Relaxed structures: P-3m1 CaO2H2(0001) on F-43m BN(100)

6 cells of CaO2H2(0001) on 10 of BN(100), with [11-20] along [001]; the film is strained by +1.1% and −2.8% in the plane and +0.7% along its normal. The learned potential PET-MAD placed the film on the substrate, for up to three pairs of terminations. DFT then relaxed up to 6 Å on each side of the interface, with the rest of the substrate held and the rest of the film rigid, and the same atoms of each slab alone.

The strained slab of P-3m1 CaO2H2(0001) alone (24 Ca, 48 H and 48 O atoms), relaxed in r2SCAN+rVV10:
120
Lattice="2.5531 2.5531 0 -12.7653 12.7653 0 0 0 32" pbc="T T F"
H -0.152 1.314 6.7
H -1.002 4.716 6.701
H -4.407 5.568 6.7
H -5.257 8.971 6.7
H -8.662 9.824 6.7
H -9.513 13.227 6.7
O -0.144 1.306 7.659
O -0.995 4.71 7.659
O -4.399 5.561 7.659
O -5.25 8.965 7.659
O -8.654 9.816 7.659
O -9.505 13.22 7.659
Ca 1.822 1.893 8.805
Ca -1.582 2.744 8.806
Ca -2.433 6.148 8.805
Ca -5.837 6.999 8.806
Ca -6.688 10.403 8.805
Ca -10.093 11.254 8.806
O 0.384 3.331 9.961
O -3.02 4.182 9.961
O -3.872 7.586 9.961
O -7.275 8.437 9.961
O -8.127 11.841 9.961
O -11.53 12.692 9.96
H 0.401 3.314 10.924
H -3.006 4.163 10.924
H -3.852 7.571 10.924
H -7.262 8.417 10.924
H -8.108 11.825 10.924
H -11.516 12.674 10.924
H -0.158 1.31 11.495
H -1.012 4.711 11.495
H -4.412 5.566 11.495
H -5.268 8.964 11.495
H -8.667 9.821 11.495
H -9.522 13.221 11.495
O -0.162 1.306 12.458
O -1.013 4.71 12.458
O -4.417 5.561 12.458
O -5.268 8.965 12.458
O -8.672 9.816 12.458
O -9.523 13.22 12.458
Ca 1.809 1.889 13.619
Ca -1.595 2.74 13.619
Ca -2.446 6.144 13.619
Ca -5.85 6.995 13.619
Ca -6.701 10.399 13.619
Ca -10.105 11.25 13.619
O 0.377 3.321 14.78
O -3.028 4.173 14.78
O -3.879 7.577 14.78
O -7.283 8.428 14.78
O -8.134 11.832 14.78
O -11.538 12.683 14.78
H 0.385 3.313 15.748
H -3.019 4.165 15.748
H -3.87 7.569 15.748
H -7.274 8.42 15.748
H -8.126 11.824 15.748
H -11.53 12.675 15.748
H -0.169 1.313 16.252
H -1.02 4.718 16.252
H -4.424 5.569 16.252
H -5.275 8.973 16.252
H -8.679 9.824 16.252
H -9.53 13.228 16.252
O -0.162 1.306 17.219
O -1.013 4.71 17.219
O -4.417 5.561 17.219
O -5.268 8.965 17.219
O -8.672 9.816 17.219
O -9.523 13.22 17.219
Ca 1.809 1.889 18.38
Ca -1.595 2.74 18.38
Ca -2.446 6.144 18.38
Ca -5.85 6.995 18.38
Ca -6.701 10.399 18.38
Ca -10.105 11.25 18.38
O 0.377 3.321 19.541
O -3.028 4.173 19.541
O -3.879 7.577 19.541
O -7.283 8.428 19.541
O -8.134 11.832 19.541
O -11.538 12.683 19.541
H 0.379 3.317 20.503
H -3.025 4.168 20.503
H -3.876 7.572 20.503
H -7.28 8.423 20.503
H -8.131 11.827 20.503
H -11.536 12.678 20.503
H -0.177 1.308 21.086
H -1.028 4.712 21.086
H -4.432 5.563 21.086
H -5.283 8.967 21.086
H -8.687 9.818 21.086
H -9.538 13.222 21.086
O -0.162 1.3 22.047
O -1.013 4.704 22.047
O -4.417 5.555 22.047
O -5.268 8.959 22.047
O -8.672 9.81 22.047
O -9.523 13.214 22.047
Ca 1.805 1.886 23.209
Ca -1.599 2.737 23.209
Ca -2.45 6.141 23.209
Ca -5.854 6.992 23.209
Ca -6.706 10.396 23.209
Ca -10.11 11.247 23.209
O 0.363 3.325 24.354
O -3.041 4.176 24.354
O -3.892 7.58 24.354
O -7.296 8.432 24.354
O -8.147 11.836 24.354
O -11.551 12.687 24.354
H 0.381 3.314 25.311
H -3.023 4.165 25.311
H -3.874 7.569 25.311
H -7.278 8.42 25.311
H -8.129 11.824 25.311
H -11.533 12.675 25.311
